Monoclinic Ag4SiGeSe5S from first principles

This crystal was derived from Ag2GeTe3 (Imm2; itself a constructed crystal) by replacing 50% of the Ge by Si in an ordered pattern, then replacing Te by Se, then replacing 16.7% of the Se by S in an ordered pattern.

Method
We optimised the atoms and lattice with plane-wave r2SCAN in our DFT code, keeping the symmetry. We then ran the hybrid HSE06 (VASP) on the result. For comparison we relaxed it with PBEsol (our DFT code).

Computing times, on virtual CPUs of a shared Intel Xeon server
Method | k-points | One run
r2SCAN (our DFT code) | 5×5×4 | 3.1 min on 2 CPUs
PBEsol (our DFT code) | 5×5×4 | 4.9 min on 1 CPU
HSE06 (VASP) | 3×3×3 | not given
One run is the wall time to compute the 12-atom cell from scratch, at fixed geometry with those k-points, plus any analysis of its bands, orbitals and charges, which differs between methods.

The formation energy's elemental references include the S8 molecule.

Properties
Property | r2SCAN | HSE06 | PBEsol
Band gap (eV) | 0.00 | 0.28 | 0.00
Formation energy (eV/atom) | −0.260 | n/a | −0.177
Volume per atom (Å³) | 24.38 | n/a | 23.82

It has no band gap in r2SCAN.

Stability
At 0 K, r2SCAN finds a vibration that is very soft or unstable, though PBEsol finds no imaginary vibration at the zone centre. Its r2SCAN energy of mixing from Ag4SiGeSe6 and Ag4SiGeS6 in the Cm structure is +13 meV/atom.

Structure
The crystal is monoclinic (Cm). Its primitive cell in POSCAR format:
Ag4SiGeSe5S
1.0
1.929 -6.0534 3.1236
-1.929 -6.0534 -3.1236
3.8713 0 -6.2573
Si Ge Ag S Se
1 1 4 1 5
Direct
0.9946 0.0054 0.0196
0.4738 0.5262 0.5212
0.8195 0.8617 0.4862
0.3753 0.3534 0.0204
0.6466 0.6247 0.0204
0.1383 0.1805 0.4862
0.3383 0.6617 0.1541
0.8573 0.1427 0.6521
0.0565 0.263 0.1007
0.5404 0.783 0.6218
0.737 0.9435 0.1007
0.217 0.4596 0.6218